Relaxed structures: Imma BaAg2(112) on Pm-3m Sr3BiN(110)

3 cells of BaAg2(112) on 4 of Sr3BiN(110), with [3-1-1] along [1-11]; the film is strained by −4.0% and −4.4% in the plane and +4.1% along its normal. The learned potential PET-MAD placed the film on the substrate, for up to three pairs of terminations. DFT then relaxed up to 6 Å on each side of the interface, with the rest of the substrate held and the rest of the film rigid, and the same atoms of each slab alone.

The interface (48 Ag, 24 Ba, 24 Bi, 24 N and 72 Sr atoms), relaxed in r2SCAN+rVV10:
192
Lattice="5.2091 7.3668 0 -15.6274 7.3668 0 0 0 48" pbc="T T F"
Sr -2.604 2.093 7.065
Sr -13.023 9.46 7.065
Sr -7.814 9.46 7.065
Sr -2.605 9.46 7.065
Sr -10.416 7.148 8.389
Sr -5.206 7.148 8.389
Sr 0.003 7.148 8.389
Sr -10.416 14.515 8.389
N -13.026 7.582 8.458
N -7.817 7.582 8.458
N -2.608 7.582 8.458
N 2.601 7.582 8.458
Bi -5.208 3.574 8.597
Bi 0.001 3.574 8.597
Bi -10.418 10.941 8.597
Bi -5.208 10.941 8.597
Sr -7.811 5.397 10.125
Sr -2.602 5.397 10.125
Sr 2.607 5.397 10.125
Sr -7.811 12.764 10.125
Sr -2.604 1.712 10.474
Sr -13.022 9.079 10.474
Sr -7.813 9.079 10.474
Sr -2.604 9.079 10.474
Bi 0 0 12.152
N -7.814 3.683 12.152
Sr -5.209 3.683 12.152
N -2.605 3.683 12.152
Sr 0 3.683 12.152
N 2.605 3.683 12.152
Bi -10.418 7.367 12.152
Bi -5.209 7.367 12.152
Bi 0 7.367 12.152
Sr -10.418 11.05 12.152
N -7.814 11.05 12.152
Sr -5.209 11.05 12.152
Sr -2.605 1.842 13.993
Sr -7.814 5.525 13.993
Sr -2.605 5.525 13.993
Sr 2.605 5.525 13.993
Sr -13.023 9.209 13.993
Sr -7.814 9.209 13.993
Sr -2.605 9.209 13.993
Sr -7.814 12.892 13.993
Sr 0 0 15.835
Bi -5.209 3.683 15.835
Bi 0 3.683 15.835
N -13.023 7.367 15.835
Sr -10.418 7.367 15.835
N -7.814 7.367 15.835
Sr -5.209 7.367 15.835
N -2.605 7.367 15.835
Sr 0 7.367 15.835
N 2.605 7.367 15.835
Bi -10.418 11.05 15.835
Bi -5.209 11.05 15.835
Sr -2.605 1.842 17.677
Sr -7.814 5.525 17.677
Sr -2.605 5.525 17.677
Sr 2.605 5.525 17.677
Sr -13.023 9.209 17.677
Sr -7.814 9.209 17.677
Sr -2.605 9.209 17.677
Sr -7.814 12.892 17.677
Bi 0 0 19.518
N -7.814 3.683 19.518
Sr -5.209 3.683 19.518
N -2.605 3.683 19.518
Sr 0 3.683 19.518
N 2.605 3.683 19.518
Bi -10.418 7.367 19.518
Bi -5.209 7.367 19.518
Bi 0 7.367 19.518
Sr -10.418 11.05 19.518
N -7.814 11.05 19.518
Sr -5.209 11.05 19.518
Sr -2.605 1.842 21.36
Sr -7.814 5.525 21.36
Sr -2.605 5.525 21.36
Sr 2.605 5.525 21.36
Sr -13.023 9.209 21.36
Sr -7.814 9.209 21.36
Sr -2.605 9.209 21.36
Sr -7.814 12.892 21.36
Sr 5.201 7.353 23.147
Bi -5.187 3.664 23.202
Bi -0.002 3.683 23.202
N -13.042 7.344 23.198
Sr -10.415 7.344 23.151
N -2.596 7.35 23.218
N -7.824 7.383 23.166
Sr -5.193 7.373 23.179
Sr -0.02 7.412 23.202
N 2.614 7.366 23.212
Bi -10.433 11.031 23.165
Bi -5.225 11.038 23.197
Sr 2.61 5.518 24.94
Sr -2.654 5.504 24.988
Sr -13.12 9.15 25.002
Sr -7.757 9.162 24.971
Sr -7.809 12.873 25.004
Sr -2.571 1.791 25.088
Sr -7.806 5.529 25.073
Sr -2.604 9.111 25.277
Bi 0 0.001 26.737
Bi -10.504 7.325 26.654
Sr -10.456 10.853 26.669
N -7.789 3.782 26.801
Sr -0.013 3.814 26.836
Bi -5.249 7.295 26.779
Bi 0.123 7.358 26.805
Sr -5.231 3.608 26.853
N -13.004 11 26.948
Sr -5.161 10.985 26.871
N -7.91 10.915 26.973
N -2.595 3.792 27.057
Sr 2.864 5.564 28.493
Sr -2.698 5.883 28.62
Ba -7.835 8.911 28.675
Sr -8.291 12.706 28.659
Ba -13.045 9.193 28.806
Ba -2.577 2.038 29.016
Sr -7.739 4.749 28.985
Ag -10.746 6.477 29.397
Ag -4.118 8.895 29.548
Ag 0.293 6.687 29.875
Ag -5.649 11.131 29.976
Ag 0.074 3.953 30.068
Ag -10.432 11.275 30.456
Ag -4.501 4.502 31.086
Ag 4.688 6.775 31.097
Ba -1.102 9.199 31.714
Ag -7.998 10.116 31.703
Ag -7.076 12.729 31.667
Ag -4.034 7.179 31.754
Ag -0.676 2.091 31.94
Ag 1.993 7.705 31.865
Ba 2.416 4.592 32.207
Ba -9.529 7.062 32.217
Ag -6.947 5.032 32.466
Ba -1.293 5.442 32.756
Ba -4.663 10.377 32.814
Ba -13.452 8.043 32.887
Ag -10.675 9.93 32.854
Ag -6.515 7.794 33.03
Ag -9.629 12.502 32.998
Ag -3.209 2.817 33.055
Ag 0.525 3.108 34.536
Ag -11.571 5.595 34.473
Ag -2.842 8.051 34.473
Ba 3.956 7.742 34.731
Ba -4.675 5.388 34.799
Ba -8.108 10.281 34.984
Ag -2.2 10.753 34.952
Ag 1.147 5.786 35.096
Ag -10.97 8.259 35.114
Ag -2.039 3.495 35.727
Ag -5.511 8.406 35.727
Ag -8.984 13.317 35.727
Ba -8.313 6.42 35.868
Ba 0.369 8.875 35.868
Ba -11.786 11.331 35.868
Ag -1.48 6.182 36.204
Ag -13.634 8.637 36.204
Ag -4.952 11.093 36.204
Ag -6.404 4.14 37.593
Ag 2.278 6.596 37.593
Ag -9.876 9.052 37.593
Ba 0.461 3.88 37.96
Ba -11.694 6.335 37.96
Ba -3.012 8.791 37.96
Ag -2.402 1.9 38.121
Ag -5.875 6.811 38.121
Ag -9.348 11.722 38.121
Ag -9.043 4.522 38.696
Ag -0.362 6.977 38.696
Ag -12.516 9.433 38.696
Ba -3.197 4.956 38.917
Ba -15.351 7.412 38.917
Ba -6.669 9.868 38.917
Ag -8.566 7.201 39.244
Ag 0.115 9.657 39.244
Ag -12.039 12.112 39.244
Ag -1.262 2.661 40.607
Ag -4.735 7.572 40.607
Ag -8.207 12.483 40.607
Ag -0.578 5.285 40.913
Ag -12.733 7.741 40.913
Ag -4.051 10.196 40.913
Ba -6.715 4.917 40.988
Ba 1.967 7.372 40.988
Ba -10.187 9.828 40.988

The strained slab of Imma BaAg2(112) alone (48 Ag and 24 Ba atoms), relaxed in r2SCAN+rVV10:
72
Lattice="5.2091 7.3668 0 -15.6274 7.3668 0 0 0 25.6" pbc="T T F"
Ba -2.742 1.993 7.189
Ba -6.215 6.904 7.189
Ba -9.687 11.816 7.189
Ag -0.21 4.087 7.26
Ag -12.364 6.542 7.26
Ag -3.683 8.998 7.26
Ag -8.238 4.253 7.56
Ag 0.444 6.709 7.56
Ag -11.711 9.164 7.56
Ag -4.403 4.616 8.932
Ag 4.279 7.072 8.932
Ag -7.876 9.527 8.932
Ba 2.367 4.423 9.254
Ba -9.788 6.878 9.254
Ba -1.106 9.334 9.254
Ag -0.457 2.382 9.48
Ag -3.93 7.293 9.48
Ag -7.403 12.204 9.48
Ag -7.111 5.022 10.026
Ag 1.571 7.477 10.026
Ag -10.584 9.933 10.026
Ba -1.296 5.467 10.173
Ba -13.451 7.922 10.173
Ba -4.769 10.378 10.173
Ag -3.092 2.76 10.578
Ag -6.565 7.671 10.578
Ag -10.038 12.582 10.578
Ag 0.644 3.185 11.977
Ag -11.511 5.641 11.977
Ag -2.829 8.097 11.977
Ba -4.68 5.393 12.294
Ba 4.002 7.849 12.294
Ba -8.152 10.305 12.294
Ag 1.205 5.872 12.415
Ag -10.95 8.328 12.415
Ag -2.268 10.783 12.415
Ag -2.036 3.52 13.158
Ag -5.509 8.431 13.158
Ag -8.982 13.343 13.158
Ba -8.31 6.445 13.299
Ba 0.372 8.901 13.299
Ba -11.783 11.356 13.299
Ag -1.477 6.207 13.635
Ag -13.631 8.663 13.635
Ag -4.949 11.118 13.635
Ag -6.401 4.166 15.023
Ag 2.281 6.621 15.023
Ag -9.874 9.077 15.023
Ba 0.464 3.905 15.391
Ba -11.691 6.361 15.391
Ba -3.009 8.816 15.391
Ag -2.399 1.925 15.552
Ag -5.872 6.836 15.552
Ag -9.345 11.748 15.552
Ag -9.041 4.547 16.126
Ag -0.359 7.003 16.126
Ag -12.514 9.458 16.126
Ba -3.194 4.982 16.347
Ba -15.349 7.437 16.347
Ba -6.667 9.893 16.347
Ag -8.564 7.226 16.675
Ag 0.118 9.682 16.675
Ag -12.037 12.137 16.675
Ag -1.259 2.686 18.038
Ag -4.732 7.598 18.038
Ag -8.205 12.509 18.038
Ag -0.576 5.31 18.344
Ag -12.73 7.766 18.344
Ag -4.048 10.222 18.344
Ba -6.712 4.942 18.419
Ba 1.97 7.397 18.419
Ba -10.185 9.853 18.419

The interface (48 Ag, 24 Ba, 24 Bi, 24 N and 72 Sr atoms), relaxed in r2SCAN+rVV10:
192
Lattice="5.2091 7.3668 0 -15.6274 7.3668 0 0 0 48" pbc="T T F"
Sr -2.604 2.093 7.222
Sr -13.023 9.46 7.222
Sr -7.814 9.46 7.222
Sr -2.605 9.46 7.222
Sr -10.416 7.148 8.546
Sr -5.206 7.148 8.546
Sr 0.003 7.148 8.546
Sr -10.416 14.515 8.546
N -13.026 7.582 8.615
N -7.817 7.582 8.615
N -2.608 7.582 8.615
N 2.601 7.582 8.615
Bi -5.208 3.574 8.753
Bi 0.001 3.574 8.753
Bi -10.418 10.941 8.753
Bi -5.208 10.941 8.753
Sr -7.811 5.397 10.282
Sr -2.602 5.397 10.282
Sr 2.607 5.397 10.282
Sr -7.811 12.764 10.282
Sr -2.604 1.712 10.631
Sr -13.022 9.079 10.631
Sr -7.813 9.079 10.631
Sr -2.604 9.079 10.631
Bi 0 0 12.308
N -7.814 3.683 12.308
Sr -5.209 3.683 12.308
N -2.605 3.683 12.308
Sr 0 3.683 12.308
N 2.605 3.683 12.308
Bi -10.418 7.367 12.308
Bi -5.209 7.367 12.308
Bi 0 7.367 12.308
Sr -10.418 11.05 12.308
N -7.814 11.05 12.308
Sr -5.209 11.05 12.308
Sr -2.605 1.842 14.15
Sr -7.814 5.525 14.15
Sr -2.605 5.525 14.15
Sr 2.605 5.525 14.15
Sr -13.023 9.209 14.15
Sr -7.814 9.209 14.15
Sr -2.605 9.209 14.15
Sr -7.814 12.892 14.15
Sr 0 0 15.992
Bi -5.209 3.683 15.992
Bi 0 3.683 15.992
N -13.023 7.367 15.992
Sr -10.418 7.367 15.992
N -7.814 7.367 15.992
Sr -5.209 7.367 15.992
N -2.605 7.367 15.992
Sr 0 7.367 15.992
N 2.605 7.367 15.992
Bi -10.418 11.05 15.992
Bi -5.209 11.05 15.992
Sr -2.605 1.842 17.834
Sr -7.814 5.525 17.834
Sr -2.605 5.525 17.834
Sr 2.605 5.525 17.834
Sr -13.023 9.209 17.834
Sr -7.814 9.209 17.834
Sr -2.605 9.209 17.834
Sr -7.814 12.892 17.834
Bi 0 0 19.675
N -7.814 3.683 19.675
Sr -5.209 3.683 19.675
N -2.605 3.683 19.675
Sr 0 3.683 19.675
N 2.605 3.683 19.675
Bi -10.418 7.367 19.675
Bi -5.209 7.367 19.675
Bi 0 7.367 19.675
Sr -10.418 11.05 19.675
N -7.814 11.05 19.675
Sr -5.209 11.05 19.675
Sr -2.605 1.842 21.517
Sr -7.814 5.525 21.517
Sr -2.605 5.525 21.517
Sr 2.605 5.525 21.517
Sr -13.023 9.209 21.517
Sr -7.814 9.209 21.517
Sr -2.605 9.209 21.517
Sr -7.814 12.892 21.517
Bi -0.009 3.656 23.346
N -13.023 7.341 23.338
Sr -10.418 7.446 23.301
Sr -0.002 7.403 23.333
N 2.603 7.4 23.325
Bi -10.394 11.048 23.253
Sr -10.425 14.718 23.338
Bi -5.234 3.656 23.386
Sr -5.22 7.34 23.371
N -2.622 7.336 23.418
N -7.812 7.355 23.374
Bi -5.2 10.974 23.376
Sr -2.57 5.369 25.025
Sr -7.703 12.781 24.998
Sr -7.896 5.403 25.113
Sr -2.58 1.799 25.211
Sr 2.531 5.545 25.176
Sr -13.122 9.102 25.329
Sr -7.761 9.073 25.299
Sr -2.654 9.067 25.395
Sr -10.454 10.963 26.624
Bi 0.072 7.348 26.849
Bi -10.457 7.456 26.758
N -12.939 11.146 26.877
Bi 5.101 7.31 26.966
N -7.914 3.845 27.146
Bi -5.344 7.242 27.058
N -7.878 11.192 27.15
Sr -5.316 3.585 27.177
Sr 0.168 3.586 27.202
N -2.603 3.673 27.192
Sr -5.234 10.786 27.322
Sr -2.539 5.876 28.327
Sr -7.804 13.322 28.329
Sr -8.237 5.91 28.567
Ba -2.607 1.746 28.988
Sr 3.072 4.917 28.952
Ag -2.404 10.363 29.33
Ba -8.431 10.094 29.512
Ag 0.297 6.167 29.628
Ag -10.756 7.851 29.969
Ag 0.632 3.392 30.502
Ag -5.794 12.535 30.563
Ba -5.367 6.019 30.739
Ag -5.145 2.864 30.842
Ag -2.235 7.99 30.769
Ba -14.066 7.712 31.228
Ag -8.099 7.604 31.492
Ag -11.799 9.963 31.525
Ag -10.343 12.289 31.453
Ba -5.136 9.591 31.597
Ag -8.422 4.826 31.677
Ba -1.862 4.705 31.832
Ag 0.291 7.633 31.895
Ag -7.627 12.032 32.657
Ag -0.162 2.237 33.161
Ba 1.861 4.94 33.169
Ag -3.585 7.106 33.299
Ba -10.642 7.185 33.413
Ba -1.793 9.787 33.545
Ag 4.598 6.845 33.631
Ag -7.718 9.374 33.639
Ag -4.38 4.419 33.679
Ag -13.13 9.247 34.269
Ag -4.411 11.635 34.321
Ag -0.814 6.748 34.39
Ba 1.945 8.761 34.521
Ba -6.893 6.299 34.573
Ba -10.318 11.107 34.576
Ag -13.686 6.496 34.772
Ag -1.427 4.078 34.942
Ag -5.031 8.976 34.889
Ag -5.276 3.652 36.218
Ag 3.405 6.108 36.218
Ag -8.749 8.563 36.218
Ba 0.032 1.44 36.547
Ba -3.441 6.351 36.547
Ba -6.913 11.263 36.547
Ag -9.294 5.869 36.749
Ag -0.612 8.325 36.749
Ag -12.767 10.781 36.749
Ag -2.597 3.291 37.413
Ag -6.07 8.202 37.413
Ag -9.543 13.114 37.413
Ba 0.214 5.29 37.554
Ba -11.94 7.745 37.554
Ba -3.258 10.201 37.554
Ag -6.58 5.534 37.922
Ag 2.102 7.99 37.922
Ag -10.053 10.446 37.922
Ag 1.72 2.65 39.338
Ag -10.435 5.106 39.338
Ag -1.753 7.561 39.338
Ba -5.114 2.919 39.592
Ba 3.568 5.375 39.592
Ba -8.587 7.831 39.592
Ag -2.27 4.859 39.735
Ag -14.425 7.315 39.735
Ag -5.743 9.77 39.735
Ag -7.778 4.798 40.376
Ag 0.904 7.254 40.376
Ag -11.251 9.71 40.376
Ba -1.333 1.831 40.703
Ba -4.806 6.742 40.703
Ba -8.279 11.654 40.703
Ag 0.357 4.625 40.8
Ag -11.797 7.08 40.8
Ag -3.116 9.536 40.8

The strained slab of Imma BaAg2(112) alone (48 Ag and 24 Ba atoms), relaxed in r2SCAN+rVV10:
72
Lattice="5.2091 7.3668 0 -15.6274 7.3668 0 0 0 24" pbc="T T F"
Ag 1.517 5.525 6.738
Ag -10.638 7.984 6.738
Ag -1.954 10.435 6.742
Ba -2.003 0.955 6.819
Ba -5.476 5.865 6.819
Ba -8.95 10.777 6.821
Ag 0.97 2.897 7.154
Ag -11.188 5.356 7.156
Ag -2.504 7.806 7.152
Ag -4.535 2.837 7.798
Ag -8.009 7.75 7.792
Ag -11.484 12.659 7.793
Ba -1.694 4.776 7.943
Ba -13.85 7.232 7.938
Ba -5.167 9.689 7.941
Ag -8.529 5.045 8.191
Ag 0.153 7.5 8.194
Ag -12.001 9.957 8.197
Ag -0.228 2.161 9.607
Ag -3.702 7.074 9.606
Ag -7.174 11.985 9.607
Ba 1.661 4.862 9.979
Ba -10.491 7.317 9.98
Ba -1.812 9.773 9.98
Ag -4.211 4.407 10.119
Ag 4.469 6.859 10.116
Ag -7.688 9.313 10.116
Ag -0.984 6.741 10.788
Ag -13.139 9.198 10.79
Ag -4.456 11.653 10.785
Ba -6.84 6.25 10.978
Ba 1.844 8.709 10.98
Ba -10.31 11.164 10.977
Ag -1.542 4.045 11.305
Ag -13.697 6.502 11.306
Ag -5.015 8.957 11.307
Ag -5.289 3.644 12.68
Ag 3.393 6.099 12.68
Ag -8.762 8.555 12.68
Ba 0.019 1.432 13.009
Ba -3.453 6.343 13.009
Ba -6.926 11.254 13.009
Ag -9.307 5.861 13.211
Ag -0.625 8.316 13.211
Ag -12.78 10.772 13.211
Ag -2.61 3.283 13.876
Ag -6.083 8.194 13.876
Ag -9.556 13.105 13.876
Ba 0.202 5.281 14.017
Ba -11.953 7.737 14.017
Ba -3.271 10.192 14.017
Ag -6.593 5.526 14.384
Ag 2.089 7.981 14.384
Ag -10.065 10.437 14.384
Ag 1.707 2.641 15.8
Ag -10.448 5.097 15.8
Ag -1.766 7.553 15.8
Ba -5.127 2.911 16.054
Ba 3.555 5.366 16.054
Ba -8.599 7.822 16.054
Ag -2.283 4.85 16.198
Ag -14.438 7.306 16.198
Ag -5.756 9.762 16.198
Ag -7.791 4.79 16.838
Ag 0.891 7.245 16.838
Ag -11.264 9.701 16.838
Ba -1.346 1.823 17.165
Ba -4.819 6.734 17.165
Ba -8.292 11.645 17.165
Ag 0.344 4.616 17.262
Ag -11.81 7.072 17.262
Ag -3.128 9.527 17.262

The interface (48 Ag, 24 Ba, 24 Bi, 24 N and 72 Sr atoms), relaxed in r2SCAN+rVV10:
192
Lattice="5.2091 7.3668 0 -15.6274 7.3668 0 0 0 48" pbc="T T F"
Sr -2.604 2.093 6.671
Sr -13.023 9.46 6.671
Sr -7.814 9.46 6.671
Sr -2.605 9.46 6.671
Sr -10.416 7.148 7.994
Sr -5.206 7.148 7.994
Sr 0.003 7.148 7.994
Sr -10.416 14.515 7.994
N -13.026 7.582 8.064
N -7.817 7.582 8.064
N -2.608 7.582 8.064
N 2.601 7.582 8.064
Bi -5.208 3.574 8.202
Bi 0.001 3.574 8.202
Bi -10.418 10.941 8.202
Bi -5.208 10.941 8.202
Sr -7.811 5.397 9.73
Sr -2.602 5.397 9.73
Sr 2.607 5.397 9.73
Sr -7.811 12.764 9.73
Sr -2.604 1.712 10.08
Sr -13.022 9.079 10.08
Sr -7.813 9.079 10.08
Sr -2.604 9.079 10.08
Bi 0 0 11.757
N -7.814 3.683 11.757
Sr -5.209 3.683 11.757
N -2.605 3.683 11.757
Sr 0 3.683 11.757
N 2.605 3.683 11.757
Bi -10.418 7.367 11.757
Bi -5.209 7.367 11.757
Bi 0 7.367 11.757
Sr -10.418 11.05 11.757
N -7.814 11.05 11.757
Sr -5.209 11.05 11.757
Sr -2.605 1.842 13.599
Sr -7.814 5.525 13.599
Sr -2.605 5.525 13.599
Sr 2.605 5.525 13.599
Sr -13.023 9.209 13.599
Sr -7.814 9.209 13.599
Sr -2.605 9.209 13.599
Sr -7.814 12.892 13.599
Sr 0 0 15.441
Bi -5.209 3.683 15.441
Bi 0 3.683 15.441
N -13.023 7.367 15.441
Sr -10.418 7.367 15.441
N -7.814 7.367 15.441
Sr -5.209 7.367 15.441
N -2.605 7.367 15.441
Sr 0 7.367 15.441
N 2.605 7.367 15.441
Bi -10.418 11.05 15.441
Bi -5.209 11.05 15.441
Sr -2.605 1.842 17.282
Sr -7.814 5.525 17.282
Sr -2.605 5.525 17.282
Sr 2.605 5.525 17.282
Sr -13.023 9.209 17.282
Sr -7.814 9.209 17.282
Sr -2.605 9.209 17.282
Sr -7.814 12.892 17.282
Bi 0 0 19.124
N -7.814 3.683 19.124
Sr -5.209 3.683 19.124
N -2.605 3.683 19.124
Sr 0 3.683 19.124
N 2.605 3.683 19.124
Bi -10.418 7.367 19.124
Bi -5.209 7.367 19.124
Bi 0 7.367 19.124
Sr -10.418 11.05 19.124
N -7.814 11.05 19.124
Sr -5.209 11.05 19.124
Sr -2.605 1.842 20.966
Sr -7.814 5.525 20.966
Sr -2.605 5.525 20.966
Sr 2.605 5.525 20.966
Sr -13.023 9.209 20.966
Sr -7.814 9.209 20.966
Sr -2.605 9.209 20.966
Sr -7.814 12.892 20.966
Bi -0.022 3.646 22.809
Bi -5.192 3.657 22.801
N -7.805 7.323 22.839
N -13.043 7.382 22.773
Sr -10.405 7.351 22.8
Sr -5.196 7.438 22.798
N -2.605 7.396 22.792
Sr -0.002 7.382 22.768
N 2.596 7.367 22.842
Sr 5.171 7.36 22.797
Bi -10.448 11.012 22.796
Bi -5.183 11.034 22.778
Sr -7.695 5.388 24.509
Sr -2.646 5.473 24.526
Sr -7.84 12.825 24.518
Sr 2.539 5.451 24.577
Sr -13.076 9.155 24.555
Sr -2.505 9.128 24.728
Sr -2.65 1.742 24.808
Sr -7.837 9.027 24.845
Sr -5.218 10.903 26.332
N -7.792 11.1 26.28
Bi -10.574 7.282 26.361
Bi -0.027 7.355 26.356
N 2.541 3.735 26.525
N -2.604 3.965 26.465
Bi -5.15 7.388 26.517
Sr -10.372 10.948 26.454
Bi -10.42 14.579 26.491
Sr -0.195 3.518 26.61
N -7.8 3.69 26.618
Sr -5.039 3.601 26.791
Sr -7.959 5.746 27.928
Sr -2.43 5.743 28.072
Sr 2.44 5.719 28.139
Ba -13.154 9.268 28.116
Sr -7.72 12.478 28.113
Ba -2.557 9.499 28.706
Ag 0.806 8.417 29.239
Ag -1.415 1.338 29.28
Ag -5.433 5.591 29.77
Ag -9.727 10.533 29.775
Ba -10.886 7.342 30.024
Ba -6.499 8.895 30.049
Ag 0.297 3.802 30.232
Ag -4.699 11.586 30.356
Ba -10.117 13.622 30.791
Ba -3.113 3.618 30.866
Ag -12.294 11.261 30.9
Ag -8.081 6.313 31.079
Ag -13.773 8.96 31.157
Ag -7.426 11.779 31.613
Ag -0.808 1.839 32.086
Ag -4.609 6.836 32.158
Ba 1.89 6.804 32.2
Ag -4.203 9.61 32.512
Ba -6.517 4.096 32.63
Ag -0.667 4.595 32.868
Ag -12.74 7.056 32.897
Ba -9.842 9.47 32.875
Ag -7.277 7.279 33.542
Ba -1.553 7.709 33.614
Ag -11.204 12.321 33.635
Ag -3.944 2.294 33.714
Ba -10.079 5.297 33.749
Ba 1.956 2.909 33.914
Ag -6.68 9.976 33.888
Ag -3.353 5.018 33.978
Ag -15.444 7.49 34.019
Ag 0.444 5.408 35.404
Ag -11.711 7.864 35.404
Ag -3.029 10.319 35.404
Ba -1.402 2.711 35.737
Ba -4.875 7.622 35.737
Ba -8.348 12.534 35.737
Ag -7.746 5.647 35.958
Ag 0.936 8.103 35.958
Ag -11.218 10.558 35.958
Ag -2.185 5.823 36.527
Ag -14.34 8.278 36.527
Ag -5.658 10.734 36.527
Ba -5.097 3.782 36.696
Ba 3.584 6.238 36.696
Ba -8.57 8.694 36.696
Ag 1.706 3.561 37.159
Ag -10.448 6.016 37.159
Ag -1.766 8.472 37.159
Ag -3.062 1.465 38.528
Ag -6.535 6.376 38.528
Ag -10.008 11.287 38.528
Ag -2.602 4.213 38.714
Ag -6.074 9.124 38.714
Ag -9.547 14.036 38.714
Ba 0.202 6.171 38.965
Ba -11.952 8.627 38.965
Ba -3.27 11.083 38.965
Ag 2.975 4.37 39.523
Ag -9.179 6.826 39.523
Ag -0.497 9.282 39.523
Ba -0.059 2.441 39.994
Ba -3.532 7.353 39.994
Ba -7.004 12.264 39.994
Ag -5.075 4.498 40.053
Ag 3.607 6.954 40.053
Ag -8.548 9.409 40.053
Ag -2.356 4.614 41.374
Ag -14.511 7.07 41.374
Ag -5.829 9.525 41.374

The strained slab of Imma BaAg2(112) alone (48 Ag and 24 Ba atoms), relaxed in r2SCAN+rVV10:
72
Lattice="5.2091 7.3668 0 -15.6274 7.3668 0 0 0 25.6" pbc="T T F"
Ba 0.661 3.554 6.871
Ba -11.495 6.01 6.871
Ba -2.814 8.468 6.871
Ag -2.413 1.184 7.163
Ag -5.884 6.097 7.163
Ag -9.357 11.009 7.163
Ba -3.221 4.271 7.932
Ag -0.61 6.345 7.942
Ag -12.764 8.801 7.943
Ba -6.693 9.183 7.932
Ag -4.083 11.257 7.943
Ba -10.166 14.094 7.931
Ag -8.456 6.468 8.301
Ag 0.224 8.924 8.301
Ag -11.929 11.38 8.301
Ag -1.169 1.995 9.584
Ag -4.641 6.906 9.584
Ag -8.114 11.818 9.584
Ba -6.572 4.212 9.974
Ba 2.109 6.667 9.974
Ba -10.045 9.123 9.974
Ag -0.681 4.646 10.161
Ag -12.836 7.102 10.161
Ag -4.154 9.557 10.162
Ag -3.921 2.353 10.87
Ag -7.394 7.264 10.87
Ag -10.867 12.175 10.87
Ba 1.946 2.815 11.05
Ba -10.209 5.271 11.05
Ba -1.527 7.726 11.05
Ag -3.36 5.033 11.307
Ag -15.514 7.489 11.307
Ag -6.833 9.945 11.308
Ag 0.414 5.414 12.727
Ag -11.74 7.87 12.727
Ag -3.058 10.325 12.727
Ba -1.431 2.717 13.06
Ba -4.904 7.628 13.06
Ba -8.377 12.54 13.06
Ag -7.775 5.653 13.281
Ag 0.907 8.109 13.281
Ag -11.248 10.564 13.281
Ag -2.215 5.829 13.85
Ag -14.369 8.284 13.85
Ag -5.687 10.74 13.85
Ba -5.127 3.788 14.018
Ba 3.555 6.244 14.018
Ba -8.599 8.7 14.018
Ag 1.677 3.567 14.482
Ag -10.477 6.022 14.482
Ag -1.796 8.478 14.482
Ag -3.091 1.471 15.85
Ag -6.564 6.382 15.85
Ag -10.037 11.293 15.85
Ag -2.631 4.219 16.037
Ag -6.104 9.13 16.037
Ag -9.576 14.042 16.037
Ba 0.173 6.178 16.287
Ba -11.982 8.633 16.287
Ba -3.3 11.089 16.287
Ag 2.946 4.376 16.846
Ag -9.209 6.832 16.846
Ag -0.527 9.288 16.846
Ba -0.088 2.447 17.317
Ba -3.561 7.359 17.317
Ba -7.034 12.27 17.317
Ag -5.104 4.504 17.376
Ag 3.577 6.96 17.376
Ag -8.577 9.415 17.376
Ag -2.386 4.62 18.697
Ag -14.54 7.076 18.697
Ag -5.859 9.531 18.697
